Relaxed structures from a DFT study of the aqueous cleavage of the Si-O bond of Si(OSiH3)3-OH (a cluster model of SiO2) by water; 3 further explicit waters

They can include metastable forms and fragments. Learned potentials proposed many of the starting structures.

The reactants' complex (18 H, 8 O and 4 Si atoms, singlet), relaxed in B3LYP-D4 in a continuum of water:
30
pbc="F F F"
Si -1.894 2.666 -2.436
O -1.527 1.554 -1.272
Si -0.597 0.303 -0.829
O 0.082 -0.359 -2.138
Si 1.383 -1.077 -2.854
O 0.574 0.854 0.171
Si 0.982 2.201 1.049
O -1.467 -0.846 -0.081
O -1.957 -0.478 2.468
O 1.939 -1.553 1.294
O 0.542 -0.692 3.5
O 0 -3.224 0.222
H -0.649 3.157 -3.073
H -2.766 2.043 -3.459
H -2.604 3.786 -1.779
H 1.376 -0.709 -4.287
H 1.271 -2.548 -2.709
H 2.631 -0.603 -2.212
H 2.263 1.906 1.726
H 1.135 3.359 0.138
H -0.075 2.487 2.047
H -1.703 -0.696 0.888
H -1.061 -0.537 2.895
H -2.269 0.421 2.651
H -0.611 -2.477 0.036
H 1.739 -0.737 0.802
H 0.621 -1.33 4.225
H 1.091 -1.062 2.763
H 0.222 -3.588 -0.649
H 1.328 -2.221 0.901

The products' complex (18 H, 8 O and 4 Si atoms, singlet), relaxed in B3LYP-D4 in a continuum of water:
30
pbc="F F F"
Si 3.088 0.992 0.881
O 1.765 1.258 -0.067
Si 0.317 0.795 -0.612
O 0.132 1.279 -2.148
Si 0.841 1.828 -3.533
O 0.214 -0.837 -0.564
Si -0.285 -2.119 -1.491
O -3.146 0.235 0.347
O -2.563 -2.024 1.738
O -0.206 1.077 3.071
O -0.817 1.446 0.353
O 0.091 -1.579 2.324
H 2.868 1.605 2.212
H 4.255 1.62 0.223
H 3.309 -0.465 1.032
H 1.713 0.772 -4.1
H -0.239 2.159 -4.488
H 1.648 3.036 -3.238
H 0.558 -2.213 -2.705
H -1.702 -1.936 -1.88
H -0.132 -3.336 -0.665
H -3.405 -0.009 -0.555
H -2.607 -2.84 1.217
H -1.607 -1.925 1.98
H -0.415 1.356 2.152
H 0.618 1.538 3.291
H 0.363 -1.451 1.398
H -1.732 1.024 0.334
H 0.046 -0.661 2.684
H -2.969 -0.627 0.81

An intermediate (18 H, 8 O and 4 Si atoms, singlet), relaxed in B3LYP-D4 in a continuum of water:
30
pbc="F F F"
Si -1.102 -2.933 0.958
O -0.199 -1.569 0.748
Si -0.304 -0.327 -0.344
O -1.655 -0.967 -1.189
Si -1.872 -1.489 -2.723
O 0.694 -0.312 -1.663
Si 2.272 -0.464 -2.088
O -1.087 1.087 0.096
O 0.774 0.672 3.28
O -0.44 2.835 2.081
O 1.792 2.993 0.443
O 1.222 0.394 0.662
H -2.507 -2.607 1.301
H -1.076 -3.796 -0.248
H -0.49 -3.672 2.089
H -1.74 -0.384 -3.709
H -0.91 -2.561 -3.092
H -3.247 -2.042 -2.823
H 2.917 -1.569 -1.336
H 2.313 -0.769 -3.538
H 3.014 0.796 -1.838
H -1.988 1.133 -0.257
H 0.254 1.486 3.086
H 1.092 0.366 1.653
H 0.136 0.045 3.654
H -1.157 3.428 2.347
H 1.03 3.227 1.02
H 1.601 3.409 -0.412
H 1.472 1.343 0.468
H -0.808 2.247 1.376

An intermediate (18 H, 8 O and 4 Si atoms, singlet), relaxed in B3LYP-D4 in a continuum of water:
30
pbc="F F F"
Si -2.913 1.525 1.359
O -2.033 0.503 0.464
Si -0.496 -0.107 -0.113
O 1.058 -0.765 -0.73
Si 1.212 -1.909 -1.912
O -1.285 -1.101 -1.209
Si -2.883 -1.32 -1.537
O -0.08 -0.703 1.417
O 3.149 0.13 0.325
O 0.027 1.431 -0.59
O 2.455 2.55 -0.172
O 2.292 -0.404 2.687
H -4.356 1.351 1.048
H -2.716 1.282 2.816
H -2.542 2.942 1.081
H 2.677 -2.125 -2.053
H 0.6 -3.209 -1.547
H 0.695 -1.462 -3.227
H -3.631 -1.847 -0.37
H -2.943 -2.333 -2.622
H -3.533 -0.079 -2.024
H -0.778 -0.571 2.074
H 2.964 -0.051 1.314
H 2.302 -0.278 -0.149
H -0.634 2.124 -0.453
H 1.546 2.219 -0.397
H 2.817 2.911 -0.996
H 3.033 1.133 0.169
H 1.395 -0.585 2.3
H 2.601 -1.251 3.044

An intermediate (18 H, 8 O and 4 Si atoms, singlet), relaxed in B3LYP-D4 in a continuum of water:
30
pbc="F F F"
Si 0.67 1.955 -2.686
O -0.433 1.325 -1.662
Si -0.435 0.225 -0.345
O -1.487 -0.848 -1.048
Si -2.225 -0.844 -2.522
O -1.026 1.31 0.761
Si -1.468 2.891 0.611
O -0.578 -1.054 1.217
O 0.584 -3.417 0.653
O 2.552 -1.666 1.43
O 1.024 -0.346 3.325
O 1.187 -0.07 -0.411
H 1.335 0.905 -3.502
H 1.721 2.722 -1.968
H -0.038 2.882 -3.606
H -1.242 -0.821 -3.631
H -3.153 0.304 -2.663
H -3.005 -2.102 -2.605
H -2.608 3.052 -0.324
H -0.338 3.74 0.16
H -1.889 3.34 1.961
H -0.078 -0.768 2.021
H -0.264 -1.977 1.016
H 1.436 -3.018 0.939
H 3.519 -1.613 1.477
H 2.208 -1.228 2.24
H 0.814 -0.683 4.211
H 1.169 0.607 3.441
H 1.632 -0.66 0.233
H 0.418 -4.142 1.276
